Relaxed structures: MnTa on amorphous HfO2

The learned potential PET-MAD made the oxide and the electrode by melting and quenching. DFT then relaxed the atoms toward forces of 0.1 eV/Å.

A periodic stack of oxide and electrode (Hf42Mn40O84Ta40), relaxed in r2SCAN:
206
Lattice="10.5 0 0 0 10.5 0 0 0 25.9454" pbc="T T T"
Hf 1.14 1.463 0.104
Hf 7.053 7.766 0.121
Hf 4.448 0.27 0.187
Hf 7.671 1.688 0.404
O 5.711 2.63 0.477
O 7.663 5.831 0.514
O 9.667 1.818 0.744
Hf 0.086 8.575 0.846
O 1.433 10.176 1.109
O 6.331 0.505 1.394
O 9.927 4.538 1.406
O 2.161 5.288 1.759
O 4.157 9.401 1.759
O 9.312 9.619 1.917
O 1.345 2.304 1.96
O 5.899 4.685 2.04
O 6.87 8.394 2.062
O 3.953 1.485 2.239
O 7.81 2.95 2.211
O 9.548 6.957 2.197
O 1.386 7.766 2.19
Hf 7.869 5.221 2.446
Hf 5.616 2.681 2.561
Hf 9.946 2.798 2.618
Hf 0.603 5.75 2.862
Hf 2.527 9.284 2.983
Hf 5.832 9.894 3.094
Hf 8.614 8.436 3.347
Hf 2.542 2.235 3.542
O 9.333 4.539 3.682
O 6.414 1.321 3.898
O 1.203 3.756 3.971
O 7.774 6.587 3.975
O 1.785 0.438 4.065
O 4.269 3.263 4.085
O 9.442 1.607 4.157
O 4.32 9.302 4.293
O 7.21 9.335 4.541
O 2.25 7.96 4.564
O 6.954 4.16 4.745
O 9.986 9.073 4.77
O 0.286 5.973 5.03
Hf 7.686 2.248 5.222
O 4.808 6.136 5.178
Hf 8.564 5.442 5.497
Hf 0.067 0.505 5.59
Hf 5.01 4.241 5.716
Hf 4.073 7.805 5.724
Hf 0.732 7.782 5.961
O 9.274 3.595 6.068
Hf 0.978 4.181 6.146
O 1.096 2.149 6.239
O 8.401 0.632 6.361
O 5.992 2.394 6.394
O 3.03 4.254 6.371
O 8.858 7.387 6.427
Hf 7.692 9.11 6.607
O 1.243 9.662 6.576
O 5.835 8.339 6.745
O 2.524 7.216 6.918
Mn 9.225 4.181 7.978
Ta 0.741 2.134 8.337
Ta 5.663 2.278 8.351
Ta 3.293 4.011 8.384
Ta 9.157 6.707 8.39
Ta 0.391 9.576 8.433
Ta 8.637 1.027 8.473
Ta 5.716 8.038 8.787
Ta 7.016 4.817 8.901
Ta 2.7 7.027 8.907
Mn 6.175 0.159 9.347
Mn 8.279 9.359 9.429
Ta 3.146 1.295 9.532
Ta 0.766 4.95 9.489
Mn 4.896 5.825 9.645
Mn 4.115 9.583 9.869
Mn 7.477 7.133 10.232
Mn 1.957 9.065 10.168
Ta 9.281 3.33 10.344
Mn 10.106 8.002 10.282
Mn 5.107 3.508 10.605
Mn 6.94 2.377 10.717
Mn 1.514 2.683 10.72
Ta 0.132 0.473 10.756
Mn 8.224 0.675 11.102
Ta 3.096 4.78 11.141
Mn 4.965 1.307 11.255
Mn 7.096 4.815 11.336
Ta 4.119 7.601 11.467
Ta 6.126 9.489 11.585
Ta 1.427 6.935 11.693
Mn 8.682 8.947 11.864
Ta 9.228 6.129 12.019
Mn 3.129 2.378 12.144
Ta 2.748 10.308 12.15
Mn 5.283 5.604 12.372
Mn 6.905 7.323 12.431
Mn 0.272 8.977 12.725
Mn 6.904 0.993 12.797
Ta 0.737 4.209 12.816
Mn 0.342 1.711 12.902
Ta 8.509 3.084 13.01
Ta 5.482 3.307 13.223
Mn 9.31 0.231 13.461
Mn 2.528 8.335 13.666
Ta 3.123 5.712 13.772
Ta 4.673 0.457 14.059
Ta 7.249 5.639 14.099
Mn 0.614 6.461 14.228
Mn 8.637 7.936 14.189
Mn 7.097 9.483 14.167
Ta 5.178 7.897 14.313
Ta 2.761 2.899 14.535
Mn 9.573 5.011 14.696
Ta 1.621 0.444 14.829
Mn 7.327 1.437 14.82
Ta 0.278 8.64 15.249
Ta 10.158 2.466 15.298
Mn 5.07 5.31 15.278
Mn 7.524 3.655 15.44
Mn 3.339 9.096 15.71
Mn 8.947 0.141 15.818
Mn 1.232 4.748 15.771
Mn 2.469 6.928 15.854
Ta 5.217 2.501 16.177
Mn 8.966 6.39 16.28
Mn 6.756 7.549 16.438
Ta 6.156 10.011 16.41
Mn 3.455 0.557 16.547
Mn 3.584 4.788 16.685
Mn 0.419 0.592 17.065
Ta 2.018 2.677 17.182
Ta 6.549 5.103 17.2
Ta 4.479 7.368 17.27
Ta 7.866 1.869 17.358
Ta 8.969 8.842 17.37
Ta 9.447 4.188 17.477
Ta 0.499 6.629 17.524
Ta 1.699 9.125 17.613
Mn 4.277 3.43 18.168
O 2.686 2.571 19.196
O 6.64 5.61 19.228
O 4.726 7.684 19.325
Hf 6.83 7.707 19.308
O 7.308 1.73 19.45
O 8.673 8.92 19.47
O 9.35 4.263 19.595
O 0.291 6.647 19.648
Hf 1.721 0.764 19.715
O 2.014 9.087 19.731
Hf 7.329 3.848 19.797
O 3.769 0.282 20.05
O 5.145 3.334 20.024
O 6.205 9.764 20.141
Hf 0.078 8.583 20.218
Hf 5.422 1.302 20.464
O 10.325 0.241 20.567
O 2.462 5.307 20.625
Hf 8.211 0.172 20.713
Hf 0.388 4.958 20.71
Hf 4.112 8.959 20.747
Hf 3.233 3.455 20.955
O 7.574 7.078 21.133
O 1.119 3.018 21.196
O 8.871 1.922 21.658
O 7.439 4.246 21.787
O 1.857 0.498 21.941
O 6.649 1.161 22.046
O 4.202 2.056 22.038
O 2.889 8.166 22.248
O 0.259 8.508 22.282
Hf 0.183 1.694 22.407
O 8.281 9.655 22.357
O 0.613 5.894 22.48
Hf 2.738 6.092 22.53
O 4.84 6.422 22.544
O 5.084 9.313 22.507
Hf 6.897 6.113 22.614
O 3.047 4.128 22.947
Hf 7.715 2.75 23.224
Hf 1.775 9.595 23.42
Hf 6.692 10.057 23.517
O 9.71 3.184 23.579
O 5.935 3.861 23.832
O 8.606 5.79 23.818
Hf 9.979 7.346 23.822
O 6.791 7.823 23.806
Hf 4.238 2.719 24.032
Hf 4.573 7.91 24.127
O 0.633 0.737 24.18
O 5.316 1.032 24.359
O 7.902 1.011 24.472
O 2.884 6.64 24.471
O 3.352 9.49 24.72
O 0.755 8.6 24.826
Hf 9.675 4.448 25.238
O 7.833 3.509 25.347
O 0.333 6.126 25.278
O 3.065 1.642 25.424
O 1.071 3.566 25.394
O 8.898 8.192 25.439
O 5.803 9.293 25.37
O 3.958 4.247 25.509
O 5.383 6.616 25.557
Hf 2.232 5.163 25.788
Hf 5.96 4.63 25.879

A periodic stack of oxide and electrode (Hf42Mn40O84Ta40), relaxed in r2SCAN:
206
Lattice="10.5 0 0 0 10.5 0 0 0 25.2864" pbc="T T T"
O 3.469 3.992 0.009
O 9.694 0.302 0.133
Hf 2.851 2.021 0.284
O 8.486 3.602 0.449
O 1.603 6.003 0.459
Hf 5.888 7.213 0.484
Hf 6.503 3.097 0.564
Hf 5.466 10.493 0.614
O 1.349 8.621 0.901
O 4.22 8.819 0.866
O 4.094 6.373 0.957
O 6.933 9.005 1.02
O 9.718 5.666 1.159
O 4.721 1.972 1.286
O 9.439 8.462 1.416
Hf 10.411 3.783 1.584
O 2.188 0.579 1.742
O 7.256 6.459 1.805
Hf 0.082 10.201 1.838
O 1.956 3.188 1.882
Hf 0.419 7.062 2.018
Hf 3.445 4.769 2.099
O 5.497 4.229 2.17
O 10.27 1.821 2.297
O 7.182 2.398 2.505
O 5.372 0.066 2.633
Hf 7.816 8.339 2.854
O 8.726 10.336 2.93
O 0.919 5.21 3.022
Hf 3.796 9.261 3.033
O 2.063 7.885 3.24
Hf 7.162 4.899 3.315
O 5.451 8.134 3.266
Hf 5.372 2.034 3.402
O 9.035 3.911 3.408
Hf 1.92 1.733 3.466
Hf 8.687 1.652 3.732
O 3.589 3.167 3.684
O 9.502 7.353 3.667
O 3.67 5.827 3.78
O 0.75 10.47 3.98
O 3.571 0.65 4.149
O 7.114 6.559 4.377
O 6.025 3.905 4.638
O 0.63 2.647 4.663
O 6.778 1.276 4.779
Hf 0.17 4.498 4.811
O 7.53 8.952 4.849
Hf 2.501 7.105 5.086
O 3.714 8.739 5.076
Hf 5.682 7.892 5.313
Hf 4.196 4.404 5.363
O 2.066 5.057 5.529
O 9.011 5.283 5.713
Hf 8.817 7.364 5.703
O 9.252 1.071 5.753
O 0.533 7.972 5.772
Hf 0.23 10.055 5.976
O 4.467 6.365 6.068
Hf 3.961 0.474 6.224
O 3.973 2.498 6.189
Hf 7.445 0.101 6.381
O 2.009 0.205 6.507
O 5.573 9.741 6.487
O 6.991 7.239 6.766
O 8.958 9.21 6.88
Ta 1.801 5.179 7.561
Mn 0.684 7.242 7.6
Ta 9.671 4.919 7.652
Mn 7.289 5.614 7.728
Ta 9.408 1.846 8.011
Ta 3.595 3.076 8.156
Ta 4.551 5.808 8.18
Ta 6.426 3.333 8.403
Ta 2.344 0.54 8.55
Mn 6.499 7.508 8.623
Ta 5.326 9.652 8.743
Mn 7.348 1.086 8.936
Ta 2.688 7.725 8.941
Ta 8.439 9.387 9.063
Mn 8.786 6.723 9.205
Mn 8.622 3.761 9.45
Mn 4.842 1.593 9.614
Ta 0.864 3.043 9.59
Mn 0.496 8.478 9.591
Mn 0.4 0.278 9.698
Mn 6.62 5.597 9.877
Ta 0.396 5.861 10.046
Mn 2.855 5.13 10.16
Mn 4.945 4.247 10.421
Ta 9.078 1.206 10.895
Ta 4.715 7.34 10.946
Mn 7.157 7.736 10.877
Ta 2.991 9.986 11.008
Ta 3.104 2.575 11.093
Mn 8.445 5.583 11.189
Ta 5.907 0.09 11.309
Ta 7.152 3.276 11.311
Mn 9.644 7.944 11.29
Mn 9.82 3.665 11.733
Mn 0.512 9.557 11.731
Ta 1.985 7.303 11.905
Mn 1.49 4.398 11.994
Mn 7.916 9.642 12.161
Mn 3.781 5.099 12.408
Ta 0.939 1.621 12.52
Mn 6.061 5.645 12.533
Mn 10.327 5.769 12.695
Ta 5.076 2.827 12.842
Mn 4.259 9.149 12.885
Ta 8.286 7.141 13.141
Mn 6.125 8.263 13.065
Mn 8.378 4.661 13.609
Ta 3.496 0.889 13.653
Ta 8.826 2.209 13.719
Ta 9.716 10.089 13.696
Mn 0.155 7.823 13.91
Ta 6.466 0.491 14.078
Mn 1.627 5.723 14.08
Mn 0.143 3.895 14.197
Ta 3.96 7.005 14.163
Ta 2.011 9.331 14.241
Ta 2.67 3.475 14.307
Mn 6.725 3.519 14.33
Mn 6.531 6.318 14.787
Mn 4.945 4.726 14.865
Ta 7.711 8.653 15.357
Mn 4.812 9.39 15.367
Ta 0.631 1.575 15.549
Ta 9.358 6.098 15.739
Mn 8.681 0.526 15.806
Ta 4.914 2.235 15.831
Mn 1.397 7.059 15.753
Mn 9.542 3.475 16.03
Mn 3.517 5.46 16.109
Mn 7.264 2.016 16.198
Mn 5.456 7.464 16.223
Ta 0.101 9.337 16.431
Ta 2.961 0.279 16.633
Ta 7.113 4.438 16.585
Ta 1.245 4.666 16.855
Ta 3.037 7.942 16.976
Ta 6.165 10.399 17.181
Mn 0.225 7.193 17.553
Mn 8.341 8.961 17.582
Ta 9.016 0.682 18.095
O 2.798 0.824 18.527
O 6.874 4.881 18.489
Hf 1.259 2.172 18.775
Hf 8.528 6.242 18.83
O 1.731 4.16 18.914
O 7.419 7.906 18.901
O 5.394 10.178 19.064
O 9.966 1.869 19.569
O 9.997 7.506 19.71
O 4.669 3.014 19.926
O 9.759 4.984 19.948
Hf 1.012 6.14 19.936
Hf 4.146 0.965 20.015
Hf 6.93 9.313 20.205
O 8.963 10.105 20.214
Hf 6.288 4.228 20.273
O 3.06 6.082 20.446
O 2.307 2.102 20.623
O 7.475 5.873 20.756
O 7.766 3.184 21.008
Hf 3.033 4.007 20.952
O 3.195 9.681 20.952
O 6.767 0.702 21.215
Hf 8.758 1.406 21.191
O 5.433 8.025 21.206
O 1.31 7.731 21.39
Hf 10.123 8.861 21.569
O 1.07 4.792 21.709
O 5.027 4.922 21.743
Hf 3.377 7.726 21.693
Hf 9.249 4.583 21.835
O 8.028 8.357 21.766
O 4.374 1.167 22.041
O 0.511 0.213 22.161
O 9.828 2.75 22.429
Hf 6.77 6.962 22.39
Hf 2.733 0.179 22.71
O 3.008 3.651 22.921
O 7.658 5.142 23.033
O 8.466 0.631 23.139
Hf 6.094 1.051 23.161
O 2.834 6.286 23.441
O 9.847 8.674 23.522
O 2.962 8.846 23.451
O 10.033 5.408 23.645
O 5.795 2.998 23.839
Hf 1.477 4.826 23.818
Hf 4.695 4.768 23.763
O 5.197 6.868 23.777
Hf 10.333 1.414 23.855
O 6.293 9.677 23.904
O 1.715 0.961 24.278
O 4.165 0.734 24.444
O 7.636 7.377 24.423
Hf 8.332 9.402 24.556
O 0.668 3.156 24.945
Hf 8.401 5.529 24.918
Hf 2.763 7.633 25.149
O 6.932 1.193 25.226
O 6.285 5.096 25.179

A periodic stack of oxide and electrode (Hf42Mn40O84Ta40), relaxed in r2SCAN:
206
Lattice="10.5 0 0 0 10.5 0 0 0 26.1982" pbc="T T T"
O 5.631 3.846 0.173
O 0.86 9.11 0.232
Hf 1.027 4.236 0.258
O 9.42 7.39 0.536
Hf 1.321 0.547 0.578
O 7.05 5.8 0.602
O 7.505 9.192 0.634
O 9.554 0.546 0.77
Hf 4.856 5.811 0.763
Hf 7.907 3.974 1.016
Hf 1.21 7.29 1.048
O 3.271 7.291 1.028
O 5.683 1.375 1.227
Hf 3.984 2.87 1.184
Hf 7.693 7.459 1.552
O 2.074 3.285 1.853
O 2.605 9.916 1.941
O 9.875 3.342 1.97
O 0.795 5.552 2.016
Hf 4.284 8.893 1.953
O 5.695 7.314 2.261
O 4.465 4.672 2.359
O 0.877 0.899 2.573
O 7.675 2.664 2.636
Hf 9.424 1.331 2.707
O 0.509 8.216 2.79
O 4.242 2.272 3.135
O 7.512 5.307 3.086
O 7.859 0.155 3.198
Hf 6.114 1.453 3.259
O 5.163 10.117 3.255
Hf 0.834 3.953 3.422
O 8.339 7.808 3.439
Hf 1.491 9.771 3.737
O 3.48 8.351 3.956
Hf 3.919 4.038 4.248
O 2.254 5.387 4.338
Hf 10.172 7.109 4.272
Hf 6.463 6.578 4.365
O 9.775 2.59 4.462
Hf 8.156 3.974 4.536
O 9.926 5.149 4.458
O 6.172 3.211 4.598
O 10.08 10.49 4.601
O 2.122 2.931 4.651
O 4.709 5.89 4.908
Hf 8.087 9.549 4.923
O 2.759 0.148 5.037
O 6.362 8.437 5.112
O 6.361 0.604 5.229
O 1.236 8 5.215
Hf 4.677 9.715 5.259
Hf 2.941 6.978 5.426
O 7.428 5.558 5.831
O 9.178 7.961 5.762
O 4.207 3.217 6.147
Hf 2.777 1.783 6.227
Hf 9.665 1.544 6.333
O 8.075 2.883 6.353
Hf 5.953 2.215 6.485
O 4.064 8.287 6.571
O 8.438 10.473 6.694
O 4.472 0.675 6.803
O 0.968 1.879 7.089
Mn 9.698 7.269 7.429
Ta 7.669 5.957 7.946
Mn 7.973 2.694 8.35
Ta 7.882 0.256 8.645
Ta 4.251 8.071 8.591
Mn 4.06 0.684 8.714
Mn 8.969 8.092 9.036
Ta 1.645 1.673 9.085
Ta 1.187 7.954 9.108
Mn 6.729 8.03 9.099
Ta 2.672 5.445 9.356
Ta 5.743 2.296 9.496
Ta 10.171 5.591 9.516
Ta 5.441 5.513 9.825
Mn 9.694 2.233 9.867
Mn 2.747 9.939 9.882
Mn 5.75 10.055 10.053
Mn 3.419 3.042 10.192
Ta 10.215 10.315 10.214
Ta 7.939 4.001 10.447
Mn 7.943 6.635 10.68
Mn 3.276 7.613 10.835
Mn 7.97 9.128 10.977
Ta 1.222 3.704 11.196
Mn 10.012 7.76 11.154
Ta 7.39 1.114 11.52
Mn 1.454 6.341 11.488
Ta 5.653 7.866 11.485
Mn 1.561 1.124 11.681
Mn 5.58 3.356 11.693
Mn 3.723 5.244 11.653
Mn 1.676 9.034 11.719
Ta 4.059 0.254 11.832
Mn 9.531 2.371 12.095
Mn 6.664 5.66 12.208
Mn 3.356 2.997 12.453
Ta 9.619 5.235 12.508
Ta 9.793 10.145 12.893
Mn 7.527 3.471 12.973
Mn 6.469 9.91 12.989
Ta 8.203 7.709 13.277
Ta 3.426 7.508 13.402
Ta 0.59 7.536 13.48
Mn 0.688 2.275 13.552
Ta 5.438 1.677 13.905
Ta 5.026 4.631 13.851
Ta 2 4.797 14.019
Mn 5.905 7.445 14.049
Mn 2.931 1.783 14.139
Ta 1.968 10.036 14.256
Ta 8.22 1.3 14.453
Mn 7.511 5.427 14.54
Mn 9.561 3.722 14.623
Mn 9.619 6.007 14.948
Ta 4.91 9.521 15.235
Mn 7.011 3.382 15.267
Mn 7.447 9.488 15.268
Mn 0.057 1.193 15.378
Ta 9.889 9.001 15.506
Mn 1.572 6.709 15.599
Ta 4.567 6.49 15.778
Mn 4.285 3.482 16.038
Mn 3.322 0.904 16.269
Ta 1.646 2.821 16.28
Ta 7.44 7.262 16.26
Mn 0.339 4.757 16.601
Ta 6.287 1.473 16.829
Ta 2.667 8.445 16.838
Mn 8.793 0.453 16.926
Ta 9.002 3.014 16.877
Ta 6.134 4.53 17.131
Ta 2.832 5.222 17.261
Ta 1.132 0.207 17.405
Ta 10.293 6.796 17.454
Mn 6.426 9.66 17.695
Ta 8.732 8.983 18.094
Mn 4.263 9.947 18.074
Ta 4.006 2.315 18.165
Ta 5.157 7.646 18.263
Mn 7.937 1.268 18.64
Hf 0.701 4.351 19.22
O 2.537 5.222 19.321
O 1.123 0.099 19.472
O 0.11 6.451 19.451
O 4.019 0.667 19.658
Hf 1.126 8.606 19.889
O 9.525 8.689 19.963
O 4.664 3.352 20.147
O 4.768 7.184 20.281
O 1.441 2.845 20.471
O 7.916 1.565 20.575
Hf 4.064 5.214 20.702
Hf 5.809 1.688 20.82
O 9.859 4.334 20.833
Hf 2.303 1.08 20.866
Hf 4.587 9.192 20.873
Hf 8.41 10.007 21.098
Hf 9.421 6.713 21.153
O 6.27 10.22 21.245
O 7.524 5.662 21.35
O 2.531 9.425 21.313
O 0.647 7.675 21.699
O 7.977 8.071 21.87
O 4.125 1.104 22.042
O 2.474 4.919 22.001
O 10.203 10.21 22.024
Hf 8.204 3.929 22.087
O 6.526 2.794 22.389
Hf 0.868 3.668 22.408
O 4.874 5.578 22.545
O 1.774 1.828 22.774
O 9.762 5.553 22.903
Hf 6.609 6.778 22.919
O 5.184 8.359 22.852
O 9.562 2.796 23.176
Hf 1.002 9.127 23.177
O 7.368 4.75 23.833
O 2.541 7.346 23.819
Hf 3.415 1.46 23.966
O 4.143 3.413 24.001
Hf 3.179 5.344 23.977
O 2.822 9.97 24.087
O 1.474 4.171 24.25
O 10.147 8.092 24.2
Hf 6.081 3.244 24.399
O 5.448 1.223 24.508
O 7.692 7.293 24.503
Hf 4.074 8.389 24.486
O 0.227 0.127 24.655
O 8.117 0.107 24.689
Hf 9.372 6.2 24.772
Hf 9.475 1.72 24.873
O 4.793 6.502 24.986
O 0.861 6.168 25.643
O 7.664 2.438 25.736
Hf 9.367 9.263 25.684
O 0.56 2.325 25.92
O 9.387 4.502 25.938
Hf 6.468 0.29 25.959
O 3.059 1.514 26.078
O 3.174 4.682 26.171
O 4.923 9.364 26.174

A periodic stack of oxide and electrode (Hf42Mn40O84Ta40), relaxed in r2SCAN:
206
Lattice="10.5 0 0 0 10.5 0 0 0 25.5043" pbc="T T T"
Hf 8.016 4.821 0.064
Hf 5.304 2.009 0.156
Hf 8.53 9.105 0.214
Hf 5.381 6.886 0.43
O 1.579 0.186 0.664
O 4.157 0.458 0.941
O 1.197 5.24 0.949
O 6.721 8.657 0.939
O 9.629 7.536 1.048
O 1.763 7.924 1.104
O 2.177 2.805 1.415
O 4.204 8.503 1.406
O 6.724 1.128 1.48
O 6.82 5.718 1.51
O 10.116 2.077 1.692
O 4.811 3.255 1.7
O 9.125 4.615 1.674
O 3.96 5.991 1.899
O 9.287 9.938 1.934
Hf 0.544 3.883 2.244
Hf 5.584 9.947 2.278
Hf 2.52 0.952 2.367
Hf 8.414 1.294 2.623
Hf 3.066 7.524 2.841
Hf 10.333 8.324 2.787
Hf 4.319 4.375 3.228
O 1.556 9.68 3.232
Hf 7.858 5.224 3.298
O 4.15 0.403 3.511
O 1.158 6.95 3.504
O 7.99 3.124 3.56
O 8.753 7.058 3.615
O 7.175 10.361 3.641
O 2.239 4.161 3.709
O 4.766 8.501 3.726
O 10.24 4.59 3.975
O 5.894 5.344 4.099
O 1.758 1.622 4.153
O 9.487 1.165 4.536
O 3.356 6.337 4.534
O 9.873 9.042 4.741
O 4.372 3.25 4.989
Hf 1.428 5.578 5.024
Hf 0.819 10.473 5.103
Hf 9.304 3.21 5.326
Hf 4.394 9.644 5.311
O 8.322 5.276 5.497
Hf 7.838 0.119 5.585
Hf 8.966 7.316 5.66
Hf 2.435 2.777 5.763
O 5.787 0.417 5.883
Hf 4.75 5.894 6.02
O 2.501 9.572 5.996
O 7.638 2.129 6.12
O 0.655 3.799 6.12
O 0.331 6.844 6.204
O 5.071 7.928 6.281
O 7.819 8.777 6.414
O 2.899 4.857 6.541
O 1.139 1.3 6.598
Hf 5.624 2.454 6.643
O 6.069 4.548 6.815
O 3.668 1.843 7.059
Ta 8.12 4.793 7.535
Mn 10.244 3.629 7.893
Ta 8.263 1.8 8.179
Ta 2.349 9.485 8.184
Ta 0.44 6.992 8.292
Ta 5.372 8.085 8.285
Ta 0.23 0.847 8.387
Ta 8.353 9.285 8.379
Ta 2.82 5.2 8.644
Ta 5.61 5.403 8.841
Mn 6.304 0.038 8.973
Ta 3.771 1.671 9.081
Mn 6.271 2.567 9.182
Mn 2.923 7.535 9.158
Ta 8.203 6.637 9.424
Mn 10.399 4.948 9.512
Mn 0.476 8.88 9.817
Mn 7.967 3.946 9.878
Mn 4.165 9.833 9.982
Mn 9.975 2.508 10.203
Mn 1.587 0.639 10.374
Ta 1.892 3.493 10.644
Ta 8.863 0.304 10.804
Ta 4.877 3.639 10.812
Ta 6.681 8.996 10.878
Mn 5.861 1.014 10.966
Ta 1.292 6.537 11.04
Ta 4.508 6.984 11.028
Mn 2.629 8.952 11.23
Mn 7.528 2.596 11.481
Ta 6.828 5.437 11.747
Ta 9.675 4.431 11.937
Ta 9.087 7.527 11.859
Mn 0.644 1.99 12.032
Ta 3.467 1.159 12.062
Mn 3.523 4.974 12.239
Ta 0.631 9.484 12.444
Mn 4.608 9.504 12.592
Mn 9.255 1.663 13.014
Mn 8.695 9.735 13.059
Mn 5.468 3.038 13.198
Mn 1.453 4.597 13.198
Ta 6.588 0.649 13.295
Ta 2.757 7.206 13.41
Ta 6.5 8.025 13.457
Mn 3.03 3.236 13.713
Mn 0.232 6.363 13.698
Mn 7.699 3.248 13.751
Mn 2.897 9.644 13.991
Ta 8.204 5.708 14.103
Ta 5.14 5.53 14.23
Ta 1.388 1.237 14.266
Mn 9.188 8.013 14.517
Mn 4.182 1.249 14.685
Ta 10.345 3.637 14.849
Mn 10.488 9.872 14.893
Mn 8.873 1.25 15.152
Mn 1.137 7.924 15.3
Mn 6.415 2.458 15.446
Mn 7.832 9.737 15.361
Mn 2.104 5.392 15.536
Mn 4.508 3.656 15.604
Ta 5.159 9.69 15.59
Mn 3.852 7.452 15.651
Mn 7.003 4.778 16.06
Ta 6.802 7.365 16.207
Ta 2.443 2.565 16.323
Ta 9.812 6.125 16.291
Ta 2.288 9.875 16.498
Mn 4.564 5.883 16.84
Mn 7.385 1.259 16.919
Mn 0.87 4.484 17.029
Ta 9.665 9.007 16.982
Ta 0.191 1.29 17.062
Ta 4.817 1.343 17.328
Ta 8.68 3.442 17.321
Mn 7.024 9.578 17.371
Ta 1.998 6.956 17.583
Mn 3.317 4.248 17.756
Ta 5.835 3.794 17.937
O 2.551 8.929 18.474
O 10.416 8.08 18.639
Hf 4.643 8.968 18.605
Hf 7.161 7.192 19.045
O 0.669 1.465 19.134
O 4.369 0.545 19.243
O 9.401 3.417 19.315
O 6.755 9.193 19.4
Hf 0.845 9.82 19.448
Hf 2.645 1.965 19.513
O 2.85 3.939 19.569
O 8.595 5.84 19.553
O 5.206 7.116 19.629
O 1.975 6.474 19.767
O 5.838 4.101 19.933
Hf 3.803 5.662 20.089
O 9.476 10.388 20.062
Hf 10.46 6.759 20.221
O 7.615 1.992 20.258
Hf 5.62 1.895 20.518
Hf 7.814 4.186 20.504
Hf 9.716 1.883 20.647
O 1.975 0.343 20.954
O 8.63 7.862 20.993
O 0.79 8.429 21.094
Hf 7.841 9.759 21.104
O 3.749 2.192 21.334
O 6.018 0.173 21.506
O 0.923 2.806 21.782
O 3.852 8.769 21.815
O 4.187 5.233 21.989
O 7.121 5.512 22.035
O 10.056 5.819 21.961
O 8.902 3.342 22.061
O 8.721 0.727 22.272
O 6.273 2.949 22.356
Hf 2.043 9.317 22.354
O 7.084 8.66 22.84
Hf 2.484 1.845 22.895
Hf 8.327 6.963 22.877
Hf 5.229 9.583 23.053
Hf 0.019 4.152 23.15
Hf 5.587 4.711 23.195
O 0.98 0.512 23.482
Hf 7.766 1.929 23.504
O 3.42 0.047 23.672
O 1.562 5.413 23.994
O 1.766 8.274 24.098
O 6.166 0.775 24.208
O 9.485 8.139 24.152
O 3.896 2.825 24.294
O 1.368 2.93 24.352
O 9.426 5.612 24.376
O 9.319 2.991 24.522
O 6.845 6.248 24.457
O 4.662 8.293 24.538
O 6.705 3.419 24.895
O 4.401 5.386 24.879
O 8.893 0.464 24.973
Hf 0.57 6.934 25.121
Hf 0.181 1.351 25.184
Hf 2.689 4.297 25.312
Hf 2.967 9.277 25.442
